Relaxed structures from a DFT study of an adlayer of atomic B on Mo(111)

They can include metastable forms and reference structures, such as a clean host or a free molecule. Learned potentials proposed many of the starting structures, and made any amorphous part.

A slab (BMo84), relaxed in rev-vdW-DF2 with the first 42 atoms held:
85
Lattice="11.7814 0 0 -5.8907 10.203 0 0 0 25" pbc="T T F"
Mo 9.257 0.486 6
Mo 1.683 1.943 6
Mo 5.891 3.401 6
Mo -1.683 4.859 6
Mo 2.525 6.316 6
Mo 6.732 7.774 6
Mo -0.841 9.231 6
Mo 6.732 0.972 6.909
Mo -0.841 2.429 6.909
Mo 3.366 3.887 6.909
Mo 7.574 5.344 6.909
Mo 0 6.802 6.909
Mo 4.208 8.26 6.909
Mo -3.366 9.717 6.909
Mo 0 0 7.818
Mo 4.208 1.458 7.818
Mo 8.415 2.915 7.818
Mo 0.842 4.373 7.818
Mo 5.049 5.83 7.818
Mo -2.525 7.288 7.818
Mo 1.683 8.745 7.818
Mo 9.257 0.486 8.727
Mo 1.683 1.943 8.727
Mo 5.891 3.401 8.727
Mo -1.683 4.859 8.727
Mo 2.525 6.316 8.727
Mo 6.732 7.774 8.727
Mo -0.841 9.231 8.727
Mo 6.732 0.972 9.636
Mo -0.841 2.429 9.636
Mo 3.366 3.887 9.636
Mo 7.574 5.344 9.636
Mo 0 6.802 9.636
Mo 4.208 8.26 9.636
Mo -3.366 9.717 9.636
Mo 0 0 10.545
Mo 4.208 1.458 10.545
Mo 8.415 2.915 10.545
Mo 0.842 4.373 10.545
Mo 5.049 5.83 10.545
Mo -2.525 7.288 10.545
Mo 1.683 8.745 10.545
Mo -1.685 4.861 11.413
Mo 9.256 0.483 11.473
Mo 1.687 1.94 11.476
Mo 5.886 3.4 11.475
Mo 2.53 6.317 11.472
Mo 6.731 7.779 11.474
Mo -0.839 9.237 11.474
Mo 6.732 0.968 12.416
Mo -0.833 2.408 12.378
Mo 3.365 3.885 12.416
Mo 7.552 5.343 12.377
Mo 0.012 6.813 12.377
Mo 4.207 8.257 12.413
Mo -3.368 9.713 12.418
Mo -0.007 0.013 13.309
Mo 4.204 1.457 13.302
Mo 8.408 2.912 13.286
Mo 0.842 4.37 13.287
Mo 5.058 5.826 13.308
Mo -2.528 7.292 13.288
Mo 1.669 8.737 13.307
Mo -1.686 4.855 14.014
Mo 9.246 0.487 14.309
Mo 1.68 1.945 14.321
Mo 5.883 3.4 14.316
Mo 2.524 6.308 14.308
Mo 6.734 7.778 14.31
Mo -0.851 9.229 14.316
Mo 6.737 0.975 15.046
Mo 3.353 3.89 15.049
Mo 7.602 5.337 15.047
Mo -0.023 6.772 15.048
Mo 4.203 8.259 15.034
Mo -3.37 9.706 15.05
Mo -0.86 2.458 15.052
Mo 4.201 1.459 15.748
Mo 8.478 2.998 15.786
Mo 0.728 4.393 15.786
Mo 5.039 5.83 15.763
Mo -2.497 7.179 15.782
Mo 1.673 8.748 15.762
Mo 5.882 10.198 15.764
B -1.678 4.843 16.118

A slab (B3Mo84), relaxed in rev-vdW-DF2 with the first 42 atoms held:
87
Lattice="11.7814 0 0 -5.8907 10.203 0 0 0 25" pbc="T T F"
Mo 9.257 0.486 6
Mo 1.683 1.943 6
Mo 5.891 3.401 6
Mo -1.683 4.859 6
Mo 2.525 6.316 6
Mo 6.732 7.774 6
Mo -0.841 9.231 6
Mo 6.732 0.972 6.909
Mo -0.841 2.429 6.909
Mo 3.366 3.887 6.909
Mo 7.574 5.344 6.909
Mo 0 6.802 6.909
Mo 4.208 8.26 6.909
Mo -3.366 9.717 6.909
Mo 0 0 7.818
Mo 4.208 1.458 7.818
Mo 8.415 2.915 7.818
Mo 0.842 4.373 7.818
Mo 5.049 5.83 7.818
Mo -2.525 7.288 7.818
Mo 1.683 8.745 7.818
Mo 9.257 0.486 8.727
Mo 1.683 1.943 8.727
Mo 5.891 3.401 8.727
Mo -1.683 4.859 8.727
Mo 2.525 6.316 8.727
Mo 6.732 7.774 8.727
Mo -0.841 9.231 8.727
Mo 6.732 0.972 9.636
Mo -0.841 2.429 9.636
Mo 3.366 3.887 9.636
Mo 7.574 5.344 9.636
Mo 0 6.802 9.636
Mo 4.208 8.26 9.636
Mo -3.366 9.717 9.636
Mo 0 0 10.545
Mo 4.208 1.458 10.545
Mo 8.415 2.915 10.545
Mo 0.842 4.373 10.545
Mo 5.049 5.83 10.545
Mo -2.525 7.288 10.545
Mo 1.683 8.745 10.545
Mo 9.257 0.481 11.466
Mo 1.686 1.956 11.46
Mo 5.887 3.404 11.469
Mo -1.682 4.861 11.469
Mo 2.523 6.316 11.456
Mo 6.719 7.771 11.458
Mo -0.832 9.223 11.462
Mo 6.73 0.971 12.395
Mo -0.846 2.426 12.398
Mo 3.365 3.891 12.394
Mo 7.575 5.338 12.398
Mo 0.002 6.794 12.392
Mo 4.201 8.252 12.395
Mo -3.367 9.713 12.377
Mo 0.007 0.013 13.281
Mo 4.209 1.439 13.283
Mo 8.41 2.911 13.298
Mo 0.849 4.385 13.316
Mo 5.025 5.829 13.316
Mo -2.549 7.289 13.284
Mo 1.691 8.726 13.315
Mo 1.661 1.944 14.247
Mo 2.518 6.314 14.235
Mo 6.73 7.759 14.241
Mo -0.836 9.239 14.245
Mo 9.239 0.495 14.255
Mo 5.905 3.403 14.258
Mo -1.697 4.835 14.26
Mo 6.72 0.994 15.021
Mo -0.868 2.413 15.024
Mo 7.588 5.33 15.024
Mo -3.371 9.713 14.994
Mo 3.412 3.742 15.072
Mo -0.156 6.824 15.069
Mo 4.3 8.371 15.072
Mo 0.049 0.044 15.772
Mo 4.211 1.389 15.775
Mo 8.406 2.907 15.762
Mo 0.891 4.432 15.813
Mo 4.958 5.854 15.815
Mo -2.601 7.311 15.775
Mo 1.697 8.659 15.813
B 2.836 5.393 16.474
B 1.558 6.496 16.476
B 3.151 7.052 16.476

A slab (B3Mo84), relaxed in rev-vdW-DF2 with the first 42 atoms held:
87
Lattice="11.7814 0 0 -5.8907 10.203 0 0 0 25" pbc="T T F"
Mo 9.257 0.486 6
Mo 1.683 1.943 6
Mo 5.891 3.401 6
Mo -1.683 4.859 6
Mo 2.525 6.316 6
Mo 6.732 7.774 6
Mo -0.841 9.231 6
Mo 6.732 0.972 6.909
Mo -0.841 2.429 6.909
Mo 3.366 3.887 6.909
Mo 7.574 5.344 6.909
Mo 0 6.802 6.909
Mo 4.208 8.26 6.909
Mo -3.366 9.717 6.909
Mo 0 0 7.818
Mo 4.208 1.458 7.818
Mo 8.415 2.915 7.818
Mo 0.842 4.373 7.818
Mo 5.049 5.83 7.818
Mo -2.525 7.288 7.818
Mo 1.683 8.745 7.818
Mo 9.257 0.486 8.727
Mo 1.683 1.943 8.727
Mo 5.891 3.401 8.727
Mo -1.683 4.859 8.727
Mo 2.525 6.316 8.727
Mo 6.732 7.774 8.727
Mo -0.841 9.231 8.727
Mo 6.732 0.972 9.636
Mo -0.841 2.429 9.636
Mo 3.366 3.887 9.636
Mo 7.574 5.344 9.636
Mo 0 6.802 9.636
Mo 4.208 8.26 9.636
Mo -3.366 9.717 9.636
Mo 0 0 10.545
Mo 4.208 1.458 10.545
Mo 8.415 2.915 10.545
Mo 0.842 4.373 10.545
Mo 5.049 5.83 10.545
Mo -2.525 7.288 10.545
Mo 1.683 8.745 10.545
Mo -1.685 4.858 11.423
Mo 9.254 0.48 11.465
Mo 1.691 1.944 11.475
Mo 5.877 3.409 11.477
Mo 2.537 6.316 11.479
Mo 6.734 7.778 11.455
Mo -0.849 9.232 11.471
Mo 6.722 0.972 12.398
Mo -0.828 2.412 12.374
Mo 3.371 3.892 12.419
Mo 7.562 5.348 12.371
Mo 0.016 6.806 12.375
Mo 4.202 8.258 12.38
Mo -3.369 9.72 12.413
Mo 11.76 0.011 13.309
Mo 4.195 1.446 13.31
Mo 8.401 2.898 13.284
Mo 0.849 4.373 13.292
Mo 5.075 5.851 13.345
Mo -2.514 7.272 13.294
Mo 1.652 8.752 13.3
Mo -1.669 4.832 14.051
Mo 9.242 0.512 14.249
Mo 6.754 7.798 14.186
Mo 1.695 1.944 14.295
Mo 5.861 3.418 14.292
Mo 2.536 6.29 14.289
Mo -0.876 9.219 14.29
Mo 6.725 0.982 15.023
Mo -0.853 2.472 15.04
Mo 0.049 6.8 15.037
Mo 4.065 8.304 15.04
Mo 3.368 3.883 15.062
Mo 7.648 5.248 15.083
Mo -3.375 9.715 15.08
Mo -0.013 0.024 15.789
Mo 4.205 1.461 15.765
Mo 8.447 2.901 15.787
Mo 0.741 4.385 15.816
Mo -2.476 7.158 15.845
Mo 1.615 8.795 15.799
Mo 5.154 5.937 15.874
B -1.399 5.16 16.149
B 7.122 7.037 16.345
B 5.807 8.026 16.345

A slab (B4Mo84), relaxed in rev-vdW-DF2 with the first 42 atoms held:
88
Lattice="11.7814 0 0 -5.8907 10.203 0 0 0 25" pbc="T T F"
Mo 9.257 0.486 6
Mo 1.683 1.943 6
Mo 5.891 3.401 6
Mo -1.683 4.859 6
Mo 2.525 6.316 6
Mo 6.732 7.774 6
Mo -0.841 9.231 6
Mo 6.732 0.972 6.909
Mo -0.841 2.429 6.909
Mo 3.366 3.887 6.909
Mo 7.574 5.344 6.909
Mo 0 6.802 6.909
Mo 4.208 8.26 6.909
Mo -3.366 9.717 6.909
Mo 0 0 7.818
Mo 4.208 1.458 7.818
Mo 8.415 2.915 7.818
Mo 0.842 4.373 7.818
Mo 5.049 5.83 7.818
Mo -2.525 7.288 7.818
Mo 1.683 8.745 7.818
Mo 9.257 0.486 8.727
Mo 1.683 1.943 8.727
Mo 5.891 3.401 8.727
Mo -1.683 4.859 8.727
Mo 2.525 6.316 8.727
Mo 6.732 7.774 8.727
Mo -0.841 9.231 8.727
Mo 6.732 0.972 9.636
Mo -0.841 2.429 9.636
Mo 3.366 3.887 9.636
Mo 7.574 5.344 9.636
Mo 0 6.802 9.636
Mo 4.208 8.26 9.636
Mo -3.366 9.717 9.636
Mo 0 0 10.545
Mo 4.208 1.458 10.545
Mo 8.415 2.915 10.545
Mo 0.842 4.373 10.545
Mo 5.049 5.83 10.545
Mo -2.525 7.288 10.545
Mo 1.683 8.745 10.545
Mo 5.886 3.406 11.429
Mo 9.261 0.483 11.473
Mo 1.681 1.954 11.468
Mo -1.678 4.861 11.475
Mo 2.525 6.319 11.461
Mo 6.722 7.775 11.466
Mo -0.833 9.22 11.467
Mo 6.741 0.953 12.376
Mo -0.849 2.427 12.412
Mo 3.351 3.897 12.382
Mo 7.585 5.347 12.376
Mo 0.002 6.793 12.4
Mo 4.199 8.256 12.406
Mo -3.367 9.714 12.386
Mo 0.007 0.012 13.293
Mo 4.203 1.429 13.281
Mo 8.412 2.92 13.299
Mo 0.858 4.381 13.327
Mo 5.035 5.838 13.309
Mo -2.553 7.285 13.302
Mo 1.685 8.739 13.331
Mo 5.895 3.393 14.045
Mo 2.52 6.316 14.244
Mo 9.24 0.498 14.272
Mo 1.659 1.956 14.263
Mo -1.688 4.832 14.277
Mo 6.725 7.756 14.252
Mo -0.84 9.235 14.25
Mo 6.713 1.023 15.044
Mo -0.87 2.416 15.045
Mo -3.364 9.719 15.011
Mo 3.443 3.749 15.1
Mo 7.586 5.336 15.055
Mo -0.152 6.826 15.081
Mo 4.302 8.366 15.082
Mo 0.048 0.048 15.775
Mo 4.253 1.429 15.788
Mo 8.286 2.935 15.824
Mo 0.895 4.431 15.824
Mo -2.587 7.331 15.803
Mo 1.71 8.657 15.825
Mo 4.979 5.755 15.857
B 6.107 3.691 16.141
B 2.832 5.388 16.487
B 1.569 6.496 16.487
B 3.171 7.039 16.482

A slab (B5Mo84), relaxed in rev-vdW-DF2 with the first 42 atoms held:
89
Lattice="11.7814 0 0 -5.8907 10.203 0 0 0 25" pbc="T T F"
Mo 9.257 0.486 6
Mo 1.683 1.943 6
Mo 5.891 3.401 6
Mo -1.683 4.859 6
Mo 2.525 6.316 6
Mo 6.732 7.774 6
Mo -0.841 9.231 6
Mo 6.732 0.972 6.909
Mo -0.841 2.429 6.909
Mo 3.366 3.887 6.909
Mo 7.574 5.344 6.909
Mo 0 6.802 6.909
Mo 4.208 8.26 6.909
Mo -3.366 9.717 6.909
Mo 0 0 7.818
Mo 4.208 1.458 7.818
Mo 8.415 2.915 7.818
Mo 0.842 4.373 7.818
Mo 5.049 5.83 7.818
Mo -2.525 7.288 7.818
Mo 1.683 8.745 7.818
Mo 9.257 0.486 8.727
Mo 1.683 1.943 8.727
Mo 5.891 3.401 8.727
Mo -1.683 4.859 8.727
Mo 2.525 6.316 8.727
Mo 6.732 7.774 8.727
Mo -0.841 9.231 8.727
Mo 6.732 0.972 9.636
Mo -0.841 2.429 9.636
Mo 3.366 3.887 9.636
Mo 7.574 5.344 9.636
Mo 0 6.802 9.636
Mo 4.208 8.26 9.636
Mo -3.366 9.717 9.636
Mo 0 0 10.545
Mo 4.208 1.458 10.545
Mo 8.415 2.915 10.545
Mo 0.842 4.373 10.545
Mo 5.049 5.83 10.545
Mo -2.525 7.288 10.545
Mo 1.683 8.745 10.545
Mo -1.683 4.858 11.45
Mo 9.249 0.488 11.476
Mo 1.688 1.951 11.462
Mo 5.895 3.404 11.473
Mo 2.516 6.313 11.455
Mo 6.717 7.768 11.451
Mo -0.831 9.226 11.464
Mo 6.737 0.977 12.408
Mo -0.839 2.424 12.376
Mo 3.369 3.89 12.399
Mo 7.575 5.34 12.366
Mo 0.003 6.793 12.399
Mo 4.19 8.254 12.389
Mo -3.363 9.722 12.367
Mo 4.229 1.446 13.286
Mo 8.434 2.929 13.333
Mo 0.849 4.363 13.318
Mo 5.021 5.828 13.312
Mo -2.562 7.296 13.281
Mo 1.676 8.716 13.324
Mo -5.886 10.197 13.275
Mo 1.697 1.931 14.231
Mo -1.68 4.857 14.156
Mo 2.506 6.314 14.236
Mo 6.715 7.781 14.199
Mo 9.213 0.501 14.266
Mo 5.922 3.393 14.255
Mo -0.83 9.229 14.252
Mo 6.725 0.99 15.046
Mo -0.799 2.291 15.043
Mo 7.51 5.375 15.034
Mo -3.37 9.753 14.979
Mo 3.429 3.75 15.077
Mo -0.175 6.813 15.123
Mo 4.283 8.357 15.063
Mo 4.239 1.393 15.779
Mo 0.887 4.407 15.845
Mo 4.936 5.854 15.824
Mo -2.622 7.336 15.8
Mo 1.685 8.648 15.823
Mo -5.832 10.17 15.806
Mo 8.498 3.047 15.883
B -1.299 3.992 16.331
B -2.471 5.149 16.348
B 2.833 5.389 16.49
B 1.554 6.477 16.489
B 3.134 7.052 16.492

A slab (B5Mo84), relaxed in rev-vdW-DF2 with the first 42 atoms held:
89
Lattice="11.7814 0 0 -5.8907 10.203 0 0 0 25" pbc="T T F"
Mo 9.257 0.486 6
Mo 1.683 1.943 6
Mo 5.891 3.401 6
Mo -1.683 4.859 6
Mo 2.525 6.316 6
Mo 6.732 7.774 6
Mo -0.841 9.231 6
Mo 6.732 0.972 6.909
Mo -0.841 2.429 6.909
Mo 3.366 3.887 6.909
Mo 7.574 5.344 6.909
Mo 0 6.802 6.909
Mo 4.208 8.26 6.909
Mo -3.366 9.717 6.909
Mo 0 0 7.818
Mo 4.208 1.458 7.818
Mo 8.415 2.915 7.818
Mo 0.842 4.373 7.818
Mo 5.049 5.83 7.818
Mo -2.525 7.288 7.818
Mo 1.683 8.745 7.818
Mo 9.257 0.486 8.727
Mo 1.683 1.943 8.727
Mo 5.891 3.401 8.727
Mo -1.683 4.859 8.727
Mo 2.525 6.316 8.727
Mo 6.732 7.774 8.727
Mo -0.841 9.231 8.727
Mo 6.732 0.972 9.636
Mo -0.841 2.429 9.636
Mo 3.366 3.887 9.636
Mo 7.574 5.344 9.636
Mo 0 6.802 9.636
Mo 4.208 8.26 9.636
Mo -3.366 9.717 9.636
Mo 0 0 10.545
Mo 4.208 1.458 10.545
Mo 8.415 2.915 10.545
Mo 0.842 4.373 10.545
Mo 5.049 5.83 10.545
Mo -2.525 7.288 10.545
Mo 1.683 8.745 10.545
Mo 5.894 3.397 11.436
Mo 2.519 6.324 11.446
Mo 9.251 0.48 11.471
Mo 1.689 1.931 11.471
Mo -1.681 4.869 11.469
Mo 6.735 7.779 11.48
Mo -0.842 9.235 11.465
Mo 6.73 0.952 12.389
Mo -0.844 2.427 12.393
Mo 3.362 3.878 12.361
Mo 7.584 5.357 12.386
Mo -0.014 6.808 12.391
Mo 4.215 8.263 12.387
Mo -3.364 9.705 12.408
Mo 11.762 0.001 13.311
Mo 4.202 1.452 13.325
Mo 8.433 2.923 13.289
Mo 0.838 4.338 13.299
Mo 5.039 5.837 13.294
Mo -2.516 7.288 13.341
Mo 1.676 8.76 13.325
Mo 5.885 3.413 14.068
Mo 2.53 6.302 14.1
Mo -0.843 9.229 14.248
Mo 9.245 0.468 14.262
Mo 1.693 1.944 14.252
Mo -1.711 4.87 14.267
Mo 6.731 7.739 14.281
Mo -0.85 2.432 15.028
Mo 6.816 1.094 15.1
Mo 3.334 3.92 15.072
Mo 7.528 5.305 15.066
Mo 0.062 6.667 15.1
Mo 4.255 8.275 15.066
Mo -3.509 9.747 15.085
Mo 11.731 0.055 15.811
Mo 8.397 2.974 15.79
Mo 0.845 4.327 15.81
Mo -2.471 7.359 15.838
Mo 4.317 1.447 15.865
Mo 4.967 5.741 15.881
Mo 1.612 8.668 15.864
B 5.469 3.511 16.167
B 2.9 6.71 16.179
B -0.533 8.316 16.497
B -1.787 9.443 16.486
B -0.179 9.957 16.496

A slab (B5Mo84), relaxed in rev-vdW-DF2 with the first 42 atoms held:
89
Lattice="11.7814 0 0 -5.8907 10.203 0 0 0 25" pbc="T T F"
Mo 9.257 0.486 6
Mo 1.683 1.943 6
Mo 5.891 3.401 6
Mo -1.683 4.859 6
Mo 2.525 6.316 6
Mo 6.732 7.774 6
Mo -0.841 9.231 6
Mo 6.732 0.972 6.909
Mo -0.841 2.429 6.909
Mo 3.366 3.887 6.909
Mo 7.574 5.344 6.909
Mo 0 6.802 6.909
Mo 4.208 8.26 6.909
Mo -3.366 9.717 6.909
Mo 0 0 7.818
Mo 4.208 1.458 7.818
Mo 8.415 2.915 7.818
Mo 0.842 4.373 7.818
Mo 5.049 5.83 7.818
Mo -2.525 7.288 7.818
Mo 1.683 8.745 7.818
Mo 9.257 0.486 8.727
Mo 1.683 1.943 8.727
Mo 5.891 3.401 8.727
Mo -1.683 4.859 8.727
Mo 2.525 6.316 8.727
Mo 6.732 7.774 8.727
Mo -0.841 9.231 8.727
Mo 6.732 0.972 9.636
Mo -0.841 2.429 9.636
Mo 3.366 3.887 9.636
Mo 7.574 5.344 9.636
Mo 0 6.802 9.636
Mo 4.208 8.26 9.636
Mo -3.366 9.717 9.636
Mo 0 0 10.545
Mo 4.208 1.458 10.545
Mo 8.415 2.915 10.545
Mo 0.842 4.373 10.545
Mo 5.049 5.83 10.545
Mo -2.525 7.288 10.545
Mo 1.683 8.745 10.545
Mo -1.683 4.859 11.428
Mo -0.832 9.227 11.421
Mo 9.262 0.48 11.483
Mo 1.689 1.954 11.481
Mo 5.884 3.407 11.484
Mo 2.532 6.312 11.468
Mo 6.715 7.775 11.477
Mo 6.744 0.99 12.391
Mo -0.841 2.411 12.385
Mo 3.371 3.889 12.421
Mo 7.55 5.341 12.381
Mo 0.024 6.79 12.363
Mo 4.205 8.257 12.415
Mo -3.385 9.718 12.371
Mo 0.017 0.024 13.328
Mo 4.206 1.439 13.294
Mo 8.405 2.903 13.311
Mo 0.852 4.381 13.33
Mo 5.043 5.83 13.348
Mo -2.554 7.296 13.276
Mo 1.69 8.722 13.328
Mo -1.694 4.853 14.022
Mo -0.835 9.224 14.019
Mo 9.239 0.503 14.286
Mo 1.669 1.942 14.278
Mo 5.906 3.406 14.287
Mo 2.522 6.309 14.257
Mo 6.723 7.767 14.272
Mo 6.707 0.973 15.063
Mo -0.875 2.447 15.072
Mo 3.405 3.735 15.106
Mo 7.634 5.335 15.074
Mo 4.289 8.381 15.1
Mo -3.336 9.7 15.064
Mo -0.172 6.82 15.151
Mo 0.039 0.046 15.828
Mo 4.263 1.295 15.828
Mo 8.486 3.021 15.824
Mo 4.945 5.849 15.842
Mo 0.784 4.484 15.871
Mo -2.503 7.291 15.864
Mo 1.588 8.645 15.86
B -1.66 4.819 16.133
B -0.977 9.143 16.127
B 2.811 5.387 16.489
B 1.553 6.495 16.527
B 3.128 7.06 16.487

A slab (B7Mo84), relaxed in rev-vdW-DF2 with the first 42 atoms held:
91
Lattice="11.7814 0 0 -5.8907 10.203 0 0 0 25" pbc="T T F"
Mo 9.257 0.486 6
Mo 1.683 1.943 6
Mo 5.891 3.401 6
Mo -1.683 4.859 6
Mo 2.525 6.316 6
Mo 6.732 7.774 6
Mo -0.841 9.231 6
Mo 6.732 0.972 6.909
Mo -0.841 2.429 6.909
Mo 3.366 3.887 6.909
Mo 7.574 5.344 6.909
Mo 0 6.802 6.909
Mo 4.208 8.26 6.909
Mo -3.366 9.717 6.909
Mo 0 0 7.818
Mo 4.208 1.458 7.818
Mo 8.415 2.915 7.818
Mo 0.842 4.373 7.818
Mo 5.049 5.83 7.818
Mo -2.525 7.288 7.818
Mo 1.683 8.745 7.818
Mo 9.257 0.486 8.727
Mo 1.683 1.943 8.727
Mo 5.891 3.401 8.727
Mo -1.683 4.859 8.727
Mo 2.525 6.316 8.727
Mo 6.732 7.774 8.727
Mo -0.841 9.231 8.727
Mo 6.732 0.972 9.636
Mo -0.841 2.429 9.636
Mo 3.366 3.887 9.636
Mo 7.574 5.344 9.636
Mo 0 6.802 9.636
Mo 4.208 8.26 9.636
Mo -3.366 9.717 9.636
Mo 0 0 10.545
Mo 4.208 1.458 10.545
Mo 8.415 2.915 10.545
Mo 0.842 4.373 10.545
Mo 5.049 5.83 10.545
Mo -2.525 7.288 10.545
Mo 1.683 8.745 10.545
Mo 9.249 0.493 11.446
Mo 1.674 1.942 11.459
Mo 5.891 3.397 11.468
Mo -1.688 4.864 11.465
Mo 2.509 6.314 11.464
Mo 6.742 7.761 11.465
Mo -0.833 9.226 11.46
Mo 6.725 0.968 12.387
Mo -0.852 2.435 12.388
Mo 3.377 3.883 12.388
Mo 7.584 5.339 12.402
Mo -0.007 6.802 12.393
Mo 4.214 8.256 12.362
Mo -3.365 9.723 12.356
Mo 4.178 1.458 13.306
Mo 8.396 2.917 13.327
Mo 0.817 4.36 13.326
Mo 5.032 5.816 13.285
Mo -2.52 7.288 13.334
Mo 1.711 8.754 13.31
Mo 5.879 10.174 13.276
Mo 9.263 0.497 14.17
Mo 1.678 1.97 14.211
Mo 5.888 3.398 14.244
Mo -1.679 4.88 14.237
Mo 2.532 6.296 14.23
Mo 6.774 7.764 14.221
Mo -0.839 9.244 14.165
Mo 3.388 3.889 15.015
Mo 4.285 8.157 15.027
Mo -3.479 9.759 15.017
Mo 6.609 0.992 15.101
Mo -0.8 2.294 15.081
Mo 7.429 5.383 15.077
Mo 0.14 6.827 15.111
Mo 4.139 1.452 15.825
Mo 8.455 2.968 15.842
Mo 0.742 4.339 15.846
Mo 4.997 5.776 15.816
Mo -2.366 7.289 15.904
Mo 1.762 8.853 15.872
Mo 5.87 10.183 15.856
B 8.439 0.73 16.34
B -0.431 8.625 16.383
B -1.839 9.446 16.386
B 3.741 9.8 16.377
B -1.395 3.925 16.494
B -2.642 5.07 16.47
B -1.036 5.557 16.517

A slab (B7Mo84), relaxed in rev-vdW-DF2 with the first 42 atoms held:
91
Lattice="11.7814 0 0 -5.8907 10.203 0 0 0 25" pbc="T T F"
Mo 9.257 0.486 6
Mo 1.683 1.943 6
Mo 5.891 3.401 6
Mo -1.683 4.859 6
Mo 2.525 6.316 6
Mo 6.732 7.774 6
Mo -0.841 9.231 6
Mo 6.732 0.972 6.909
Mo -0.841 2.429 6.909
Mo 3.366 3.887 6.909
Mo 7.574 5.344 6.909
Mo 0 6.802 6.909
Mo 4.208 8.26 6.909
Mo -3.366 9.717 6.909
Mo 0 0 7.818
Mo 4.208 1.458 7.818
Mo 8.415 2.915 7.818
Mo 0.842 4.373 7.818
Mo 5.049 5.83 7.818
Mo -2.525 7.288 7.818
Mo 1.683 8.745 7.818
Mo 9.257 0.486 8.727
Mo 1.683 1.943 8.727
Mo 5.891 3.401 8.727
Mo -1.683 4.859 8.727
Mo 2.525 6.316 8.727
Mo 6.732 7.774 8.727
Mo -0.841 9.231 8.727
Mo 6.732 0.972 9.636
Mo -0.841 2.429 9.636
Mo 3.366 3.887 9.636
Mo 7.574 5.344 9.636
Mo 0 6.802 9.636
Mo 4.208 8.26 9.636
Mo -3.366 9.717 9.636
Mo 0 0 10.545
Mo 4.208 1.458 10.545
Mo 8.415 2.915 10.545
Mo 0.842 4.373 10.545
Mo 5.049 5.83 10.545
Mo -2.525 7.288 10.545
Mo 1.683 8.745 10.545
Mo 1.685 1.959 11.423
Mo -0.824 9.225 11.425
Mo 9.25 0.488 11.494
Mo 5.904 3.409 11.491
Mo -1.684 4.858 11.462
Mo 2.521 6.317 11.47
Mo 6.711 7.763 11.471
Mo -3.372 9.706 12.334
Mo 6.756 0.99 12.4
Mo -0.858 2.429 12.38
Mo 3.382 3.901 12.395
Mo 7.571 5.338 12.383
Mo 0.01 6.781 12.396
Mo 4.194 8.257 12.413
Mo 4.229 1.448 13.268
Mo 0.851 4.378 13.328
Mo 5.019 5.827 13.336
Mo -2.562 7.306 13.29
Mo 1.681 8.716 13.344
Mo -5.884 10.198 13.293
Mo 8.438 2.917 13.376
Mo 1.703 1.924 14.007
Mo -0.838 9.226 14.015
Mo -1.669 4.869 14.161
Mo 6.713 7.793 14.233
Mo 9.211 0.509 14.302
Mo 5.925 3.369 14.292
Mo 2.516 6.304 14.261
Mo 7.51 5.4 15.046
Mo 6.684 0.949 15.113
Mo -0.755 2.325 15.123
Mo 3.435 3.717 15.138
Mo 4.274 8.38 15.1
Mo -3.367 9.775 15.055
Mo -0.194 6.808 15.214
Mo 4.943 5.874 15.838
Mo 0.119 0.067 15.876
Mo 4.156 1.313 15.882
Mo 8.555 3.08 15.898
Mo 0.96 4.31 15.888
Mo -2.537 7.42 15.868
Mo 1.57 8.62 15.874
B 1.828 1.931 16.121
B -0.878 9.19 16.133
B -1.248 4.134 16.35
B -2.508 5.195 16.36
B 2.863 5.391 16.515
B 1.552 6.428 16.519
B 3.114 7.065 16.502

A slab (B7Mo84), relaxed in rev-vdW-DF2 with the first 42 atoms held:
91
Lattice="11.7814 0 0 -5.8907 10.203 0 0 0 25" pbc="T T F"
Mo 9.257 0.486 6
Mo 1.683 1.943 6
Mo 5.891 3.401 6
Mo -1.683 4.859 6
Mo 2.525 6.316 6
Mo 6.732 7.774 6
Mo -0.841 9.231 6
Mo 6.732 0.972 6.909
Mo -0.841 2.429 6.909
Mo 3.366 3.887 6.909
Mo 7.574 5.344 6.909
Mo 0 6.802 6.909
Mo 4.208 8.26 6.909
Mo -3.366 9.717 6.909
Mo 0 0 7.818
Mo 4.208 1.458 7.818
Mo 8.415 2.915 7.818
Mo 0.842 4.373 7.818
Mo 5.049 5.83 7.818
Mo -2.525 7.288 7.818
Mo 1.683 8.745 7.818
Mo 9.257 0.486 8.727
Mo 1.683 1.943 8.727
Mo 5.891 3.401 8.727
Mo -1.683 4.859 8.727
Mo 2.525 6.316 8.727
Mo 6.732 7.774 8.727
Mo -0.841 9.231 8.727
Mo 6.732 0.972 9.636
Mo -0.841 2.429 9.636
Mo 3.366 3.887 9.636
Mo 7.574 5.344 9.636
Mo 0 6.802 9.636
Mo 4.208 8.26 9.636
Mo -3.366 9.717 9.636
Mo 0 0 10.545
Mo 4.208 1.458 10.545
Mo 8.415 2.915 10.545
Mo 0.842 4.373 10.545
Mo 5.049 5.83 10.545
Mo -2.525 7.288 10.545
Mo 1.683 8.745 10.545
Mo 9.245 0.479 11.428
Mo -1.683 4.863 11.422
Mo 1.699 1.942 11.469
Mo 5.878 3.398 11.486
Mo 2.536 6.314 11.482
Mo 6.735 7.771 11.479
Mo -0.849 9.245 11.488
Mo -0.839 2.423 12.247
Mo 6.704 0.97 12.406
Mo 3.38 3.883 12.416
Mo 7.551 5.339 12.389
Mo 0.005 6.826 12.398
Mo 4.206 8.236 12.389
Mo -3.358 9.717 12.414
Mo 8.392 2.912 13.274
Mo 0.861 4.365 13.283
Mo 5.067 5.837 13.344
Mo -2.536 7.286 13.308
Mo 1.658 8.731 13.319
Mo -5.876 10.196 13.283
Mo 4.203 1.463 13.382
Mo 9.221 0.459 14.067
Mo -1.693 4.876 14.058
Mo 1.67 1.945 14.209
Mo 5.929 3.373 14.317
Mo 2.5 6.327 14.287
Mo 6.702 7.764 14.278
Mo -0.837 9.25 14.304
Mo -0.899 2.432 14.842
Mo 6.798 0.967 15.128
Mo 3.426 3.994 15.12
Mo 7.613 5.313 15.084
Mo -0.043 6.789 15.082
Mo 4.174 8.276 15.074
Mo -3.368 9.602 15.116
Mo 5.087 5.863 15.829
Mo -2.507 7.169 15.8
Mo 1.718 8.812 15.792
Mo 11.721 0.057 15.868
Mo 4.021 1.484 15.888
Mo 0.771 4.337 15.866
Mo 8.707 2.86 15.964
B 9.452 0.598 16.276
B -1.53 4.678 16.265
B 1.855 1.06 16.501
B 2.176 2.693 16.493
B 0.455 2.179 16.738
B 10.5 1.671 17.037
B -0.962 3.291 17.033
